Relaxed structures: Fm-3m Xe(100) on P63/mmc BaAgP(10-10)

2 cells of Xe(100) on 1 of BaAgP(10-10), with [011] along [1-210]; the film is strained by +3.6% and +2.4% in the plane and −3.6% along its normal. The learned potential PET-MAD placed the film on the substrate, for up to three pairs of terminations. DFT then relaxed up to 6 Å on each side of the interface, with the rest of the substrate held and the rest of the film rigid, and the same atoms of each slab alone.

The interface (Ag12Ba12P12Xe12), relaxed in r2SCAN+rVV10:
48
Lattice="4.4837 0 0 0 8.8647 0 0 0 56" pbc="T T F"
Ag 2.243 6.646 7.276
P 0.002 6.645 8.241
Ba 2.246 0.033 9.556
Ba 2.241 4.402 9.558
P 0 2.22 10.781
Ag 4.482 6.648 10.815
Ag 2.246 2.215 12.133
P 2.24 6.653 12.085
Ba 0 0 13.411
Ba 0 4.432 13.411
P 2.242 2.216 14.705
Ag 2.242 6.649 14.705
Ag 0 2.216 16
P 0 6.649 16
Ba 2.242 0 17.294
Ba 2.242 4.432 17.294
P 0 2.216 18.588
Ag 0 6.649 18.588
Ag 2.242 2.216 19.883
P 2.242 6.649 19.883
Ba 0 0 21.177
Ba 0 4.432 21.177
P 2.242 2.216 22.471
Ag 2.242 6.649 22.471
Ag 0 2.216 23.766
P 0 6.649 23.766
Ba 2.242 0 25.06
Ba 2.242 4.432 25.06
Ag 4.483 6.65 26.342
P 4.483 2.217 26.38
Ag 2.241 2.219 27.66
P 2.24 6.651 27.672
Ba 4.482 4.473 28.916
Ba 4.482 8.83 28.915
P 2.225 2.223 30.216
Ag 4.46 2.22 31.179
Xe 0.399 4.633 33.668
Xe 0.42 0.025 33.769
Xe 2.651 2.349 36.636
Xe 2.643 6.754 36.732
Xe 0.403 0.124 39.661
Xe 0.403 4.556 39.661
Xe 2.645 2.34 42.61
Xe 2.645 6.772 42.61
Xe 0.395 0.102 45.611
Xe 0.395 4.535 45.611
Xe 2.619 2.342 48.695
Xe 2.619 6.775 48.695

The strained slab of Fm-3m Xe(100) alone (Xe12), relaxed in r2SCAN+rVV10:
12
Lattice="4.4837 0 0 0 8.8647 0 0 0 28.8" pbc="T T F"
Xe 0.389 0.12 6.824
Xe 0.368 4.556 6.829
Xe 2.632 2.335 9.916
Xe 2.631 6.768 9.924
Xe 0.4 0.128 12.942
Xe 0.4 4.56 12.942
Xe 2.642 2.344 15.891
Xe 2.642 6.776 15.891
Xe 0.393 0.106 18.893
Xe 0.393 4.538 18.893
Xe 2.617 2.346 21.976
Xe 2.617 6.778 21.976
